Relaxed structures from a DFT study of the reaction Al(CH3)2Cl* → Al(CH3)Cl* + CH3* on Al-terminated θ-CuAl2(001) precovered with 21.9 Cu per nm²

They can include metastable forms and reference structures, such as a clean host or a free molecule. Learned potentials proposed many of the starting structures, and made any amorphous part.

A slab (Al64Cu56), relaxed in rev-vdW-DF2 with the first 48 atoms held:
120
Lattice="12.0884 0 0 0 12.0884 0 0 0 27.5" pbc="T T F"
Al 3.979 0.957 6
Al 10.023 0.957 6
Al 0.957 2.065 6
Al 7.001 2.065 6
Al 5.088 3.979 6
Al 11.132 3.979 6
Al 2.065 5.088 6
Al 8.11 5.088 6
Al 3.979 7.001 6
Al 10.023 7.001 6
Al 0.957 8.11 6
Al 7.001 8.11 6
Al 5.088 10.023 6
Al 11.132 10.023 6
Al 2.065 11.132 6
Al 8.11 11.132 6
Cu 0 0 7.218
Cu 6.044 0 7.218
Cu 3.022 3.022 7.218
Cu 9.066 3.022 7.218
Cu 0 6.044 7.218
Cu 6.044 6.044 7.218
Cu 3.022 9.066 7.218
Cu 9.066 9.066 7.218
Al 2.065 0.957 8.435
Al 8.11 0.957 8.435
Al 5.088 2.065 8.435
Al 11.132 2.065 8.435
Al 0.957 3.979 8.435
Al 7.001 3.979 8.435
Al 3.979 5.088 8.435
Al 10.023 5.088 8.435
Al 2.065 7.001 8.435
Al 8.11 7.001 8.435
Al 5.088 8.11 8.435
Al 11.132 8.11 8.435
Al 0.957 10.023 8.435
Al 7.001 10.023 8.435
Al 3.979 11.132 8.435
Al 10.023 11.132 8.435
Cu 0 0 9.653
Cu 6.044 0 9.653
Cu 3.022 3.022 9.653
Cu 9.066 3.022 9.653
Cu 0 6.044 9.653
Cu 6.044 6.044 9.653
Cu 3.022 9.066 9.653
Cu 9.066 9.066 9.653
Al 8.07 5.056 10.649
Al 1.01 8.043 10.703
Al 5.011 10.064 10.736
Al 4.001 0.955 10.781
Al 10.025 0.976 10.824
Al 0.941 2.079 10.824
Al 5.097 3.951 10.838
Al 11.129 4.016 10.842
Al 2.026 5.069 10.849
Al 4.001 7.012 10.819
Al 10.074 7.087 10.756
Al 7.026 8.061 10.757
Al 8.127 11.13 10.814
Al 2.058 11.158 10.821
Al 7.033 2.045 10.859
Al 11.128 10.017 10.905
Cu 0.013 0.026 12.142
Cu 2.984 3.002 12.122
Cu 9.049 3.133 12.136
Cu 6.112 5.99 12.178
Cu 12.032 6.094 12.194
Cu 2.95 9.181 12.176
Cu 8.995 9.157 12.25
Cu 6.177 12.063 12.16
Cu 9.037 5.93 12.627
Cu 6.393 9.471 12.631
Cu 2.364 6.782 12.747
Cu 0.462 8.646 12.935
Al 4.631 1.527 13.334
Al 10.674 1.709 13.395
Al 1.508 1.524 13.541
Al 4.414 4.607 13.459
Al 7.612 1.625 13.645
Al 10.739 4.487 13.647
Al 1.465 4.563 13.627
Al 4.651 7.738 13.55
Al 4.444 10.7 13.565
Al 7.414 4.321 13.674
Al 7.525 7.551 13.743
Al 10.683 10.541 13.658
Al 1.607 10.792 13.668
Al 10.534 7.54 13.807
Al 7.94 11.046 13.757
Cu 3.152 2.902 14.835
Cu 2.536 8.664 14.785
Cu 5.922 5.942 14.912
Cu 11.957 0.198 15.012
Cu 3.277 0.29 14.992
Cu 5.762 2.841 15.009
Cu 3.157 6.19 15.041
Cu 5.846 0.105 15.142
Cu 9.458 0.51 15.111
Cu 12.05 2.941 15.056
Cu 8.921 9.121 15.13
Cu 6.339 9.522 15.146
Cu 9.015 5.813 15.163
Cu 0.082 9.226 15.291
Cu 9.469 3.156 15.379
Al 0.934 6.951 15.842
Cu 11.282 5.155 15.989
Cu 4.753 7.848 16.024
Cu 4.13 10.273 15.977
Cu 1.675 4.469 16.103
Cu 1.661 10.926 16.14
Cu 1.588 1.545 16.198
Cu 7.582 1.674 16.173
Cu 7.322 4.296 16.185
Cu 4.422 4.505 16.216
Cu 7.408 7.44 16.192
Cu 10.537 7.571 16.23
Cu 10.449 10.639 16.236
Cu 7.875 11.163 16.264
